Relaxed structures from a DFT study of these cases:
- an O vacancy with added 2 H near the interface of amorphous SiO2 on amorphous InGaZnO4 (model 2)
- an O vacancy near the interface of amorphous SiO2 on amorphous InGaZnO4 (model 2)

They can include metastable forms and reference structures, such as a clean host or a free molecule. Learned potentials proposed many of the starting structures, and made any amorphous part.

A periodic cell (Ga20H2In20O149Si35Zn20, charge +2), relaxed in r2SCAN:
246
Lattice="11 0 0 0 11 0 0 0 26.7144" pbc="T T T"
O 3.398 9.198 0.016
In 8.39 5.755 0.103
O 6.841 1.373 0.176
Zn 8.752 0.915 0.257
In 10.966 8.803 0.311
O 7.339 3.873 0.486
O 6.789 6.964 0.696
O 6.671 9.492 0.885
Ga 2.409 10.558 0.915
Zn 5.691 0.145 0.999
Zn 10.522 3.804 0.986
O 9.634 10.377 0.967
Zn 2.712 7.604 1.215
O 1.361 0.981 1.349
O 9.61 7.625 1.288
O 9.486 2.258 1.514
Zn 2.29 2.567 1.653
O 3.993 6.283 1.676
O 4.043 0.045 1.841
O 1.446 9.226 1.846
O 9.132 5.158 2.059
O 0.986 4.131 2.18
Zn 10.585 0.687 2.286
In 8.334 9.198 2.303
Zn 10.713 6.482 2.447
In 7.906 3.299 2.568
In 5.765 6.625 2.575
O 3.485 3.283 2.906
O 1.525 6.864 2.873
In 2.858 5.24 3.168
O 6.58 1.932 3.368
O 7.502 7.554 3.454
Ga 4.533 10.233 3.473
O 8.92 10.816 3.491
O 6.782 4.992 3.604
Ga 1.67 8.569 3.673
O 3.557 8.703 3.72
O 6.356 10.13 3.726
Ga 8.515 5.836 3.852
O 0.298 1.522 3.981
Zn 4.773 2.364 3.99
In 0.184 3.55 4.027
O 9.173 3.919 4.353
O 4.46 6.205 4.389
O 10.101 6.596 4.393
Ga 7.361 0.621 4.473
O 3.882 0.58 4.567
Zn 1.952 0.796 4.601
O 0.948 9.99 4.64
Zn 10.107 0.026 5.081
O 1.601 4.678 5.13
Zn 6.913 8.601 5.141
Ga 5.74 5.087 5.318
O 1.803 7.74 5.539
Ga 3.738 7.652 5.461
O 8.714 1.318 5.632
O 4.559 3.605 5.561
O 5.074 8.935 5.962
O 8.379 9.509 6.038
O 6.641 6.678 6.099
O 6.266 0.904 6.223
Ga 2.804 3.644 6.192
In 0.242 6.33 6.186
O 2.264 1.861 6.268
In 9.027 3.23 6.45
O 7.036 4.17 6.392
Ga 1.11 9.458 6.5
In 4.452 10.938 6.564
O 0.013 10.977 6.885
O 9.526 5.299 7.018
O 3.984 6.612 7.023
Zn 7.969 0.381 7.306
Zn 6.18 2.637 7.304
Ga 7.733 5.764 7.31
O 2.73 9.859 7.255
O 10.896 3.046 7.433
O 10.884 8.299 7.44
Ga 0.855 1.485 7.476
Zn 5.573 7.674 7.527
Ga 9.048 8.803 7.572
O 2.813 4.107 7.948
O 8.055 2.25 8.143
O 1.063 6.072 8.214
O 8.194 7.365 8.325
Ga 2.974 5.965 8.399
O 4.444 0.61 8.582
Zn 0.131 4.433 8.807
O 8.399 10.099 8.762
Zn 3.358 2.479 8.887
O 5.404 3.048 9.009
O 7.197 5.207 9.049
O 5.424 8.764 9.022
O 1.685 1.411 9.104
In 3.526 9.714 9.204
Ga 0.66 7.808 9.257
O 2.574 7.732 9.542
Ga 8.609 2.685 9.835
O 4.196 5.776 9.814
Ga 8.702 6.156 9.815
Ga 5.658 4.635 9.925
O 0.511 9.573 10.034
Zn 9.819 10.55 10.048
O 9.986 1.491 10.121
O 9.498 4.373 10.15
O 10.302 7.074 10.228
In 6.993 8.929 10.344
In 5.28 1.34 10.46
Ga 0.706 1.966 10.542
O 1.046 3.81 10.784
O 3.683 2.63 10.858
O 7.359 2.139 11.109
O 3.484 10.597 11.075
Ga 3.705 7.075 11.157
O 7.861 7.104 11.171
O 6.083 10.619 11.333
O 8.711 9.731 11.529
Ga 2.741 3.913 11.67
O 5.904 4.733 11.749
In 1.56 10.104 11.763
Zn 10.574 4.669 11.919
O 5.309 7.882 11.865
O 0.905 1.094 12.12
O 2.987 5.679 12.242
In 9.643 7.937 12.255
O 2.708 8.263 12.285
In 7.609 0.384 12.486
Zn 6.928 3.387 12.679
O 10.786 6.305 12.833
In 6.678 6.406 12.786
In 4.383 9.65 12.795
Zn 1.454 7.068 13.211
O 0.303 9.05 13.322
O 2.566 3.424 13.436
O 6.156 1.848 13.486
O 8.095 4.757 13.485
O 10.347 3.477 13.589
O 9.015 0.793 13.827
O 8.144 7.603 13.823
O 2.439 10.484 13.812
In 0.938 2.101 13.913
O 5.615 10.492 14.207
In 3.439 5.085 14.287
O 5.265 6.221 14.425
Si 9.179 4.126 14.546
Si 1.131 9.857 14.507
Si 5.606 1.013 14.777
O 0.16 0.078 15.001
Si 9.515 0.037 15.135
O 2.162 6.526 15.109
O 4.151 1.545 15.273
Si 8.161 8.148 15.348
O 8.884 9.577 15.292
O 8.288 3.071 15.398
O 4.026 8.252 15.631
O 9.86 5.056 15.705
Si 5.288 7.234 15.729
O 1.627 2.467 15.756
O 6.611 8.115 15.836
O 1.431 8.935 15.789
O 6.607 1.191 16.054
Si 2.522 7.789 16.088
Si 3.15 2.426 16.168
O 3.841 4.006 16.181
O 9.199 0.851 16.488
Si 7.989 1.919 16.486
O 8.968 7.327 16.463
Si 9.399 5.885 17.022
O 5.04 6.237 16.982
Si 4.606 4.761 17.461
O 3.151 2.011 17.72
O 2.552 7.552 17.675
O 8.156 5.173 17.777
O 5.88 3.909 17.879
O 7.99 2.521 17.984
O 10.538 6.128 18.147
O 0.732 0.803 18.326
Si 7.389 3.933 18.463
O 3.609 4.83 18.707
Si 1.97 1.797 18.792
O 9.796 9.794 19.076
O 1.299 3.173 19.322
Si 2.524 7.919 19.252
Si 10.763 0.082 19.416
O 2.912 9.452 19.578
Si 10.788 6.558 19.692
O 1.052 7.548 19.784
O 2.794 1.087 19.996
O 9.778 1.183 20.124
O 7.413 4.055 20.072
O 3.562 7.023 20.091
Si 3.744 5.433 20.214
O 9.584 7.463 20.336
Si 9.141 9.021 20.384
O 0.053 5.184 20.538
O 7.517 9.051 20.632
O 0.79 10.555 20.572
Si 2.396 10.632 20.565
Si 1.164 4.005 20.702
O 5.201 5.243 20.832
O 2.588 4.697 21.078
Si 6.55 4.546 21.35
O 7.488 0.565 21.53
Si 9.104 0.673 21.505
O 9.55 10.063 21.634
Si 6.965 10.035 21.821
O 0.808 2.932 21.885
O 5.368 9.984 21.912
O 2.913 10.589 22.084
O 6.092 3.277 22.233
O 7.403 5.581 22.241
O 9.603 1.659 22.696
Si 4.301 10.728 22.873
Si 0.103 2.156 23.096
O 4.838 1.21 23.216
O 8.912 7.481 23.346
O 7.46 9.675 23.345
Si 5.411 2.676 23.54
O 9.66 4.997 23.46
Si 8.332 5.95 23.505
O 0.745 0.769 23.707
O 4.136 3.537 24.115
Si 8.599 8.852 24.118
O 1.04 5.702 24.338
O 4.052 10.048 24.313
O 0.201 3.146 24.4
O 9.985 9.681 24.392
Si 10.77 4.718 24.577
O 2.992 7.604 24.608
O 6.54 2.731 24.728
Si 10.981 10.887 24.839
O 7.612 5.792 24.918
Si 2.102 6.44 25.316
Si 3.929 8.765 25.257
H 10.027 0.897 25.51
O 5.436 8.214 25.489
H 1.649 2.731 25.607
Si 3.668 3.792 25.639
O 8.06 8.522 25.628
O 3.154 5.3 25.831
O 1.007 10.234 25.89
O 10.232 4.843 26.112
O 2.447 2.799 26.161
Si 6.408 2.874 26.339
Si 6.687 8.297 26.48
O 4.853 3.29 26.64
O 1.312 7.113 26.568

A periodic cell (Ga20H2In20O149Si35Zn20, charge +2), relaxed in r2SCAN:
246
Lattice="11 0 0 0 11 0 0 0 26.7144" pbc="T T T"
In 8.319 5.527 0.004
Zn 8.809 1.06 0.072
O 4.614 3.212 0.137
O 3.54 8.898 0.073
O 2.801 0.893 0.278
O 6.834 1.388 0.269
In 0.144 8.972 0.384
O 7.122 3.877 0.59
Zn 0.136 3.697 0.655
O 6.92 6.972 0.674
O 9.657 10.52 0.915
O 6.788 9.49 0.95
Zn 2.797 7.301 1.082
Ga 3.032 10.316 1.112
O 9.688 2.387 1.288
Zn 6.134 0.246 1.603
Zn 2.567 2.328 1.615
O 9.94 7.84 1.585
O 4.1 6.05 1.654
O 1.536 9.623 1.917
O 9.024 5.276 2.023
O 4.364 10.934 2.196
Zn 10.448 0.724 2.282
O 0.89 4.527 2.287
In 8.502 9.23 2.277
Zn 10.89 6.295 2.396
In 8.152 3.338 2.521
In 5.851 6.535 2.494
O 1.696 7.034 2.75
O 1.05 1.564 2.967
O 3.386 3.175 3.106
In 2.862 5.223 3.155
O 6.719 1.948 3.335
O 7.489 7.638 3.404
O 9.077 10.893 3.499
Ga 1.719 8.674 3.598
O 6.917 5.019 3.66
Ga 8.544 6.064 3.684
O 3.605 8.692 3.764
O 6.561 10.226 3.797
Ga 4.717 10.133 3.853
Zn 4.862 2.327 4.019
In 0.487 3.346 3.964
O 9.472 3.541 4.281
Zn 2.055 0.725 4.436
O 4.517 6.169 4.375
O 10.156 6.522 4.36
Ga 7.501 0.716 4.544
O 0.98 10.048 4.658
O 3.983 0.577 4.799
O 1.681 4.788 5.089
Zn 7.043 8.56 5.143
Zn 10.018 10.631 5.233
Ga 5.829 5.087 5.285
Ga 3.749 7.61 5.408
O 1.811 7.772 5.516
O 4.659 3.568 5.608
O 8.869 1.213 5.749
O 1.792 2.109 5.841
O 5.161 8.958 5.829
O 8.653 9.286 5.922
Ga 2.845 3.671 6.074
In 0.287 6.317 6.145
O 6.664 6.692 6.129
O 6.395 0.932 6.294
O 7.138 4.18 6.349
In 9.116 3.25 6.382
Ga 1.22 9.437 6.517
In 4.658 10.866 6.723
O 0.085 10.918 6.934
O 9.583 5.319 7.016
O 3.981 6.671 7.019
Zn 6.21 2.726 7.307
Ga 7.798 5.777 7.297
O 2.838 9.85 7.264
Ga 0.808 1.523 7.397
Zn 8.059 0.516 7.455
Zn 5.59 7.67 7.507
O 10.976 8.282 7.479
O 10.824 3.038 7.585
Ga 9.146 8.779 7.596
O 2.868 4.065 7.846
O 8.069 2.357 8.161
O 1.106 6.046 8.232
O 8.228 7.382 8.34
Ga 2.992 5.914 8.357
O 4.444 0.648 8.643
O 8.446 10.108 8.704
Zn 3.384 2.502 8.876
Zn 0.106 4.472 8.861
O 5.454 8.891 8.9
O 1.708 1.433 9.001
O 5.42 3.073 9.023
O 7.194 5.246 9.025
Ga 0.682 7.795 9.276
In 3.499 9.732 9.251
O 2.587 7.753 9.579
O 4.184 5.768 9.79
Ga 8.7 6.166 9.83
Ga 8.631 2.701 9.862
Ga 5.673 4.666 9.917
O 0.511 9.571 10.045
O 9.989 1.476 10.109
Zn 9.816 10.539 10.064
O 9.467 4.392 10.213
O 10.31 7.07 10.241
In 6.944 8.91 10.339
In 5.298 1.391 10.497
Ga 0.727 1.946 10.474
O 3.654 2.629 10.846
O 1.018 3.797 10.771
O 7.374 2.13 11.131
Ga 3.652 7.065 11.15
O 3.437 10.594 11.113
O 7.838 7.1 11.178
O 6.05 10.618 11.299
O 8.67 9.714 11.499
Ga 2.703 3.903 11.665
O 5.914 4.73 11.738
O 5.276 7.887 11.793
In 1.514 10.1 11.792
Zn 10.543 4.631 11.973
O 0.892 1.11 12.085
O 2.961 5.666 12.228
In 9.61 7.927 12.268
O 2.676 8.245 12.329
In 7.553 0.346 12.493
Zn 6.918 3.38 12.696
In 6.643 6.402 12.79
In 4.325 9.621 12.804
O 10.748 6.287 12.855
Zn 1.412 7.053 13.233
O 0.238 9.057 13.314
O 2.509 3.422 13.425
O 6.09 1.848 13.463
O 10.284 3.436 13.629
O 8.038 4.734 13.563
O 8.097 7.603 13.825
O 2.359 10.49 13.837
O 8.897 0.671 13.898
In 0.906 2.071 13.913
O 5.562 10.492 14.167
In 3.384 5.07 14.295
O 5.184 6.259 14.381
Si 1.053 9.85 14.521
Si 9.123 4.077 14.61
Si 5.538 1.008 14.754
O 0.089 0.071 15.024
O 2.099 6.498 15.125
Si 9.449 10.954 15.205
O 4.087 1.54 15.255
Si 8.071 8.097 15.372
O 8.944 9.444 15.407
O 8.245 3.007 15.457
O 3.922 8.268 15.602
Si 5.202 7.274 15.689
O 6.492 8.207 15.747
O 1.588 2.475 15.752
O 9.795 4.994 15.782
O 1.326 8.898 15.783
O 6.528 1.144 16.036
Si 2.438 7.776 16.095
Si 3.108 2.421 16.179
O 3.814 3.998 16.175
O 9.103 0.768 16.546
Si 7.901 1.847 16.526
O 8.645 7.14 16.515
O 4.998 6.258 16.933
Si 9.305 5.801 17.106
Si 4.573 4.787 17.446
O 3.108 1.991 17.725
O 2.492 7.575 17.681
O 5.853 3.954 17.866
O 7.831 2.39 18.039
O 8.239 4.996 18.024
O 10.493 6.244 18.107
O 0.677 0.808 18.313
Si 7.3 3.807 18.581
O 3.555 4.878 18.669
Si 1.909 1.804 18.794
O 9.711 9.811 19.039
O 1.247 3.207 19.258
Si 2.452 7.966 19.256
Si 10.683 0.095 19.392
O 2.839 9.498 19.572
Si 10.717 6.622 19.673
O 0.979 7.61 19.789
O 2.7 1.115 20.034
O 9.687 1.216 20.052
O 3.488 7.063 20.084
O 7.173 3.792 20.192
Si 3.672 5.472 20.184
O 9.499 7.506 20.316
Si 9.035 9.06 20.354
O 10.981 5.224 20.471
Si 1.087 4.042 20.639
O 7.412 9.079 20.62
O 0.698 10.57 20.56
Si 2.303 10.649 20.589
O 5.138 5.292 20.777
O 2.511 4.729 21.03
Si 8.977 0.735 21.429
Si 6.358 4.477 21.427
O 7.361 0.607 21.46
O 9.433 10.132 21.572
O 0.704 2.968 21.797
Si 6.866 10.077 21.809
O 5.271 9.994 21.927
O 2.808 10.539 22.111
O 7.348 5.478 22.199
O 5.68 3.432 22.446
O 9.464 1.745 22.599
Si 4.196 10.705 22.908
Si 10.976 2.213 23.009
O 4.673 1.202 23.225
O 8.688 7.514 23.231
O 7.384 9.761 23.34
O 9.665 5.143 23.404
Si 8.253 5.952 23.442
O 0.609 0.802 23.556
Si 5.067 2.677 23.719
Si 8.527 8.878 24.049
O 9.954 9.648 24.175
O 0.045 3.18 24.303
O 1.076 5.69 24.287
O 3.714 3.295 24.409
O 4.024 10.015 24.362
Si 10.755 4.763 24.511
O 3.074 7.582 24.533
Si 10.869 10.877 24.66
O 6.234 2.737 24.873
O 7.546 5.741 24.855
Si 2.124 6.462 25.243
Si 4.042 8.679 25.235
H 9.822 0.865 25.295
O 5.581 8.236 25.452
O 8.15 8.57 25.615
O 3.204 5.401 25.845
O 0.897 10.348 25.756
Si 3.345 3.78 25.925
O 10.242 4.886 26.063
H 2.098 0.832 26.327
Si 6.177 2.829 26.49
O 1.327 7.186 26.479
Si 6.8 8.339 26.499
O 1.981 3.289 26.66

A periodic cell (Ga20H2In20O149Si35Zn20, charge +2), relaxed in r2SCAN:
246
Lattice="11 0 0 0 11 0 0 0 26.7144" pbc="T T T"
In 8.342 5.5 0.017
Zn 8.844 1.004 0.114
O 6.854 1.314 0.164
In 0.036 8.867 0.358
O 7.137 3.809 0.518
Zn 0.08 3.61 0.647
O 1.825 1.13 0.741
O 6.909 6.894 0.664
O 6.709 9.383 0.928
Ga 2.628 10.538 0.859
O 9.664 10.471 0.968
Zn 5.814 0.059 1.069
Zn 2.756 7.587 1.188
O 9.66 2.348 1.343
O 9.791 7.74 1.49
O 4.056 6.277 1.662
O 4.156 0.031 1.921
O 1.518 9.423 1.852
O 9.02 5.202 2.028
Zn 2.47 2.2 2.098
O 0.939 4.471 2.17
Zn 10.86 6.297 2.326
In 8.428 9.216 2.291
Zn 10.441 0.727 2.354
In 8.045 3.312 2.509
In 5.835 6.598 2.525
O 1.622 6.997 2.834
O 3.496 3.306 3.119
In 2.877 5.295 3.142
O 0.836 1.667 3.377
O 6.682 2.001 3.403
O 7.514 7.609 3.435
O 8.998 10.867 3.504
O 6.841 5.029 3.641
Ga 1.697 8.661 3.644
Ga 4.613 10.259 3.572
Ga 8.531 5.964 3.723
O 3.58 8.768 3.787
O 6.443 10.191 3.777
In 0.261 3.596 3.933
Zn 4.893 2.393 4.103
O 9.273 3.684 4.306
O 10.187 6.416 4.332
O 4.489 6.22 4.388
Ga 7.425 0.688 4.51
O 3.938 0.614 4.646
Zn 1.952 0.748 4.678
O 0.916 10.032 4.658
O 1.633 4.709 5.125
Zn 6.953 8.592 5.139
Zn 9.957 10.647 5.248
Ga 5.795 5.124 5.309
Ga 3.756 7.669 5.452
O 1.804 7.776 5.537
O 8.803 1.216 5.72
O 4.637 3.618 5.674
O 8.593 9.292 5.921
O 5.14 8.94 5.96
O 6.656 6.692 6.134
O 2.155 1.92 6.216
Ga 2.825 3.661 6.169
In 0.271 6.319 6.17
O 6.325 0.944 6.256
In 9.07 3.222 6.413
O 7.112 4.187 6.357
Ga 1.167 9.428 6.53
In 4.547 10.914 6.612
O 0.059 10.932 6.929
O 9.569 5.299 7.024
O 3.97 6.65 7.027
Zn 6.159 2.734 7.289
Ga 7.779 5.765 7.307
O 2.79 9.857 7.25
Zn 7.977 0.498 7.427
Ga 0.835 1.481 7.497
O 10.862 3.022 7.507
Zn 5.581 7.662 7.542
O 10.926 8.28 7.472
Ga 9.091 8.777 7.592
O 2.824 4.101 7.934
O 8.043 2.336 8.157
O 1.077 6.061 8.231
O 8.212 7.365 8.347
Ga 2.978 5.955 8.393
O 4.448 0.622 8.601
O 8.414 10.116 8.697
Zn 0.113 4.448 8.82
Zn 3.352 2.489 8.895
O 5.396 3.067 9.016
O 7.197 5.216 9.041
O 5.429 8.797 9.003
O 1.693 1.398 9.111
In 3.52 9.724 9.223
Ga 0.662 7.794 9.277
O 2.572 7.745 9.564
O 4.202 5.792 9.806
Ga 8.698 6.153 9.831
Ga 8.613 2.704 9.854
Ga 5.661 4.652 9.925
O 0.488 9.565 10.045
Zn 9.797 10.538 10.046
O 9.971 1.48 10.114
O 9.487 4.38 10.183
O 10.302 7.064 10.25
In 6.931 8.891 10.396
In 5.29 1.364 10.464
Ga 0.694 1.953 10.54
O 1.028 3.797 10.79
O 3.674 2.624 10.864
O 7.357 2.134 11.116
O 3.452 10.587 11.093
Ga 3.68 7.071 11.16
O 7.846 7.082 11.189
O 6.054 10.624 11.328
O 8.672 9.712 11.504
Ga 2.72 3.899 11.673
O 5.895 4.727 11.749
In 1.53 10.095 11.772
Zn 10.563 4.653 11.945
O 5.296 7.885 11.851
O 0.877 1.087 12.124
O 2.974 5.665 12.236
In 9.624 7.927 12.265
O 2.689 8.247 12.308
In 7.581 0.368 12.487
Zn 6.906 3.377 12.687
In 6.657 6.389 12.803
In 4.341 9.641 12.809
O 10.762 6.291 12.856
Zn 1.433 7.05 13.22
O 0.268 9.05 13.315
O 2.528 3.416 13.436
O 6.132 1.835 13.481
O 8.058 4.739 13.513
O 10.308 3.449 13.599
O 8.975 0.736 13.843
O 8.116 7.599 13.826
O 2.405 10.471 13.824
In 0.91 2.084 13.924
O 5.591 10.478 14.196
In 3.409 5.067 14.293
O 5.222 6.228 14.413
Si 1.095 9.843 14.511
Si 9.143 4.094 14.565
Si 5.576 0.997 14.77
O 0.132 0.067 15.011
O 2.126 6.501 15.112
Si 9.488 10.998 15.156
O 4.121 1.532 15.254
O 8.9 9.521 15.334
O 8.257 3.034 15.414
Si 8.116 8.124 15.359
O 3.971 8.247 15.628
O 9.822 5.021 15.723
Si 5.243 7.242 15.719
O 1.607 2.459 15.761
O 6.552 8.144 15.804
O 1.376 8.904 15.784
O 6.571 1.156 16.049
Si 2.473 7.767 16.092
Si 3.132 2.407 16.17
O 3.826 3.987 16.173
O 9.162 0.814 16.503
Si 7.949 1.879 16.497
O 8.84 7.25 16.485
Si 9.36 5.839 17.045
O 5.018 6.233 16.966
Si 4.588 4.756 17.45
O 3.142 1.968 17.714
O 2.505 7.531 17.675
O 5.864 3.908 17.859
O 8.186 5.093 17.874
O 7.928 2.456 18
O 10.538 6.148 18.106
O 0.714 0.761 18.284
Si 7.35 3.867 18.503
O 3.579 4.827 18.682
Si 1.938 1.764 18.77
O 9.753 9.751 19.002
O 1.27 3.159 19.252
Si 2.472 7.911 19.251
Si 10.717 0.042 19.354
O 2.86 9.445 19.561
Si 10.747 6.551 19.665
O 1.001 7.55 19.789
O 2.731 1.068 20.004
O 9.718 1.153 20.02
O 7.309 3.923 20.113
O 3.508 7.013 20.087
Si 3.699 5.424 20.194
O 9.516 7.438 20.282
Si 9.065 8.995 20.308
O 0.011 5.163 20.483
O 7.437 9.029 20.547
O 0.72 10.526 20.535
Si 1.12 3.981 20.64
Si 2.325 10.608 20.56
O 5.164 5.253 20.797
O 2.542 4.671 21.037
O 7.404 0.558 21.401
Si 9.021 0.659 21.396
Si 6.461 4.503 21.367
O 9.456 10.051 21.542
Si 6.878 10.034 21.721
O 0.749 2.893 21.793
O 5.279 9.996 21.79
O 2.824 10.525 22.086
O 7.378 5.522 22.203
O 5.901 3.319 22.302
O 9.516 1.642 22.582
Si 4.241 10.689 22.821
Si 0.011 2.143 23.002
O 4.73 1.18 23.171
O 8.755 7.531 23.236
O 7.333 9.706 23.269
O 9.703 5.156 23.403
Si 8.3 5.975 23.443
O 0.673 0.765 23.605
Si 5.223 2.653 23.58
Si 8.499 8.897 24.026
O 3.911 3.411 24.201
O 9.869 9.745 24.207
O 0.005 3.139 24.267
O 4.113 9.975 24.263
O 1.104 5.636 24.354
Si 10.771 4.719 24.509
O 3.013 7.576 24.583
Si 10.931 10.846 24.711
O 6.359 2.698 24.765
O 7.594 5.767 24.859
Si 3.992 8.701 25.212
Si 2.138 6.417 25.324
H 10.004 0.882 25.433
O 5.481 8.135 25.494
O 8.07 8.569 25.576
Si 3.464 3.755 25.724
O 0.942 10.129 25.722
O 3.247 5.346 25.865
O 10.246 4.808 26.063
O 2.012 3.163 26.209
Si 6.234 2.77 26.376
H 1.98 2.164 26.499
Si 6.751 8.232 26.466
O 1.348 7.114 26.572
O 4.638 3.072 26.681
O 3.477 9.148 26.7

A periodic cell (Ga20H2In20O149Si35Zn20), relaxed in r2SCAN:
246
Lattice="11 0 0 0 11 0 0 0 26.7144" pbc="T T T"
In 10.971 9.015 0.008
O 6.725 1.283 0.143
O 3.62 9.003 0.106
Zn 8.623 0.974 0.323
H 1.692 1.657 0.542
O 7.026 3.805 0.497
O 6.707 6.833 0.693
O 6.841 9.414 0.829
Ga 2.589 10.486 0.882
O 9.745 10.594 0.897
Zn 10.517 3.917 1.016
Zn 5.73 10.938 1.007
Zn 2.651 7.577 1.224
O 1.56 1.121 1.349
O 9.823 7.883 1.373
O 9.409 2.364 1.47
O 3.958 6.257 1.673
O 1.448 9.336 1.762
O 4.096 0.03 1.861
O 9.02 5.213 1.923
O 0.939 4.29 2.25
Zn 10.763 6.563 2.345
In 8.499 9.216 2.272
Zn 10.418 0.841 2.405
Zn 2.048 2.522 2.521
In 7.788 3.34 2.533
In 5.719 6.678 2.578
O 1.545 6.986 2.906
O 3.525 3.401 3.156
In 2.843 5.346 3.229
O 6.534 1.95 3.401
O 7.538 7.582 3.423
Ga 4.531 10.297 3.544
O 8.927 10.891 3.464
O 6.701 5.04 3.592
Ga 1.633 8.712 3.607
O 0.534 1.837 3.745
Ga 8.476 5.865 3.738
O 3.512 8.797 3.766
O 6.358 10.17 3.757
Zn 4.803 2.401 4.148
In 0.044 3.882 4.134
O 8.99 3.883 4.304
O 10.191 6.307 4.312
O 4.447 6.29 4.436
Ga 7.344 0.671 4.485
O 3.828 0.635 4.614
O 0.846 10.078 4.626
Zn 1.844 0.826 4.758
Zn 6.91 8.605 5.096
O 1.647 4.794 5.224
Zn 9.913 10.724 5.215
Ga 5.741 5.157 5.325
Ga 3.693 7.733 5.479
O 1.757 7.85 5.552
O 8.725 1.261 5.678
O 4.611 3.639 5.745
O 8.532 9.358 5.918
O 5.08 8.986 5.969
O 6.633 6.737 6.136
O 6.251 0.964 6.245
Ga 2.798 3.691 6.237
In 0.26 6.383 6.211
O 2.239 1.905 6.353
In 8.998 3.243 6.425
O 7.055 4.241 6.395
Ga 1.111 9.471 6.519
In 4.447 10.975 6.589
O 0.012 10.978 6.918
O 9.542 5.333 7.089
O 3.925 6.692 7.052
Zn 6.074 2.764 7.267
Ga 7.739 5.807 7.325
O 2.725 9.894 7.27
Zn 7.894 0.509 7.388
Ga 0.812 1.502 7.527
O 10.821 3.034 7.503
Zn 5.545 7.713 7.527
O 10.879 8.321 7.489
Ga 9.044 8.817 7.575
O 2.778 4.126 8.01
O 7.996 2.342 8.152
O 1.056 6.111 8.276
Ga 2.958 5.98 8.423
O 8.171 7.419 8.377
O 4.418 0.645 8.608
O 8.37 10.153 8.701
Zn 0.052 4.494 8.768
Zn 3.321 2.48 8.908
O 5.382 3.084 9.035
O 5.399 8.803 9.025
O 7.186 5.243 9.07
O 1.647 1.4 9.155
In 3.503 9.745 9.217
Ga 0.649 7.824 9.283
O 2.564 7.771 9.596
Ga 8.589 2.739 9.83
O 4.199 5.815 9.825
Ga 8.693 6.181 9.832
Ga 5.647 4.668 9.935
O 0.488 9.593 10.044
Zn 9.806 10.566 9.996
O 9.93 1.506 10.148
O 9.473 4.405 10.192
O 10.293 7.093 10.273
In 6.97 8.93 10.333
In 5.28 1.369 10.455
Ga 0.652 1.986 10.565
O 1.008 3.814 10.833
O 3.661 2.626 10.883
O 7.352 2.171 11.116
O 3.46 10.616 11.098
Ga 3.68 7.106 11.154
O 7.847 7.117 11.194
O 6.074 10.635 11.33
O 8.702 9.74 11.485
Ga 2.71 3.916 11.663
O 5.876 4.743 11.773
In 1.536 10.124 11.764
Zn 10.551 4.683 11.938
O 5.289 7.893 11.867
O 0.849 1.097 12.141
O 2.955 5.691 12.228
In 9.631 7.956 12.254
O 2.687 8.275 12.32
In 7.643 0.409 12.42
Zn 6.902 3.395 12.683
In 6.66 6.418 12.782
In 4.37 9.664 12.779
O 10.744 6.306 12.881
Zn 1.433 7.047 13.171
O 0.267 9.081 13.312
O 2.55 3.431 13.437
O 6.188 1.824 13.482
O 10.308 3.445 13.6
O 8.05 4.74 13.554
O 8.123 7.61 13.826
O 2.412 10.504 13.83
O 8.96 0.686 13.878
In 0.931 2.103 13.922
In 3.448 5.088 14.25
O 5.572 10.47 14.219
O 5.25 6.245 14.414
Si 1.109 9.858 14.502
Si 9.156 4.089 14.572
Si 5.6 0.991 14.751
O 0.151 0.073 15.036
O 2.137 6.493 15.072
O 4.147 1.567 15.201
Si 9.512 10.959 15.172
O 8.302 3.018 15.447
Si 8.12 8.112 15.36
O 8.985 9.46 15.386
O 3.976 8.256 15.607
O 9.861 5.013 15.724
Si 5.261 7.275 15.702
O 1.63 2.488 15.762
O 6.552 8.204 15.788
O 1.386 8.901 15.769
Si 2.48 7.755 16.042
O 6.575 1.148 16.051
Si 3.166 2.428 16.129
O 3.869 4.004 16.147
O 9.165 0.762 16.52
Si 7.968 1.839 16.493
O 8.745 7.177 16.498
Si 9.406 5.827 17.047
O 5.064 6.266 16.958
Si 4.664 4.769 17.399
O 2.52 7.469 17.618
O 3.197 1.929 17.656
O 5.97 3.94 17.754
O 7.952 2.386 18.008
O 8.342 5.017 17.957
O 10.605 6.251 18.048
O 0.736 0.777 18.343
Si 7.411 3.816 18.484
Si 2.007 1.764 18.733
O 3.68 4.8 18.652
O 1.384 3.193 19.161
Si 2.564 7.907 19.171
O 9.837 9.754 19.152
O 2.961 9.454 19.39
Si 10.819 0.036 19.471
Si 10.841 6.571 19.623
O 1.122 7.535 19.78
O 2.835 1.081 19.956
O 3.645 7.037 19.986
O 7.289 3.821 20.082
Si 3.77 5.443 20.142
O 9.854 1.105 20.245
O 9.646 7.412 20.334
O 0.051 5.148 20.378
Si 1.193 4.013 20.542
Si 9.243 8.969 20.491
Si 2.509 10.586 20.472
O 0.909 10.492 20.556
O 5.187 5.2 20.809
O 7.652 8.994 20.86
O 2.57 4.759 20.97
Si 6.462 4.394 21.342
Si 9.3 0.555 21.676
O 0.844 2.915 21.665
O 9.758 9.955 21.731
O 7.685 0.47 21.808
O 3.153 10.395 21.91
O 7.378 5.428 22.14
Si 7.202 9.929 22.139
O 5.909 3.159 22.223
O 5.613 9.799 22.243
O 9.907 1.505 22.825
Si 4.362 10.518 22.948
Si 0.361 2.199 23.003
O 4.786 1.03 23.332
O 8.863 7.307 23.316
O 9.597 4.861 23.383
Si 8.264 5.798 23.43
O 1.346 1.026 23.58
Si 5.262 2.555 23.552
O 7.816 9.618 23.618
O 3.937 3.371 24.064
O 0.377 3.269 24.211
O 0.894 5.849 24.314
Si 8.871 8.586 24.312
O 3.877 9.763 24.284
Si 10.737 4.722 24.498
O 6.373 2.688 24.738
O 7.449 5.547 24.774
O 3.208 7.206 24.844
O 10.288 9.147 24.772
Si 1.267 0.935 25.201
Si 4.023 8.537 25.318
Si 2.015 6.249 25.42
O 5.611 8.226 25.385
Si 3.335 3.369 25.571
H 10.901 1.28 25.651
O 8.189 8.079 25.729
O 2.293 2.114 25.786
O 2.643 4.791 25.911
O 1.633 10.542 25.932
O 10.13 4.743 26.019
Si 6.163 2.75 26.345
Si 6.769 8.166 26.487
O 4.563 2.986 26.591
O 1.285 7.079 26.605
In 8.194 5.536 26.661
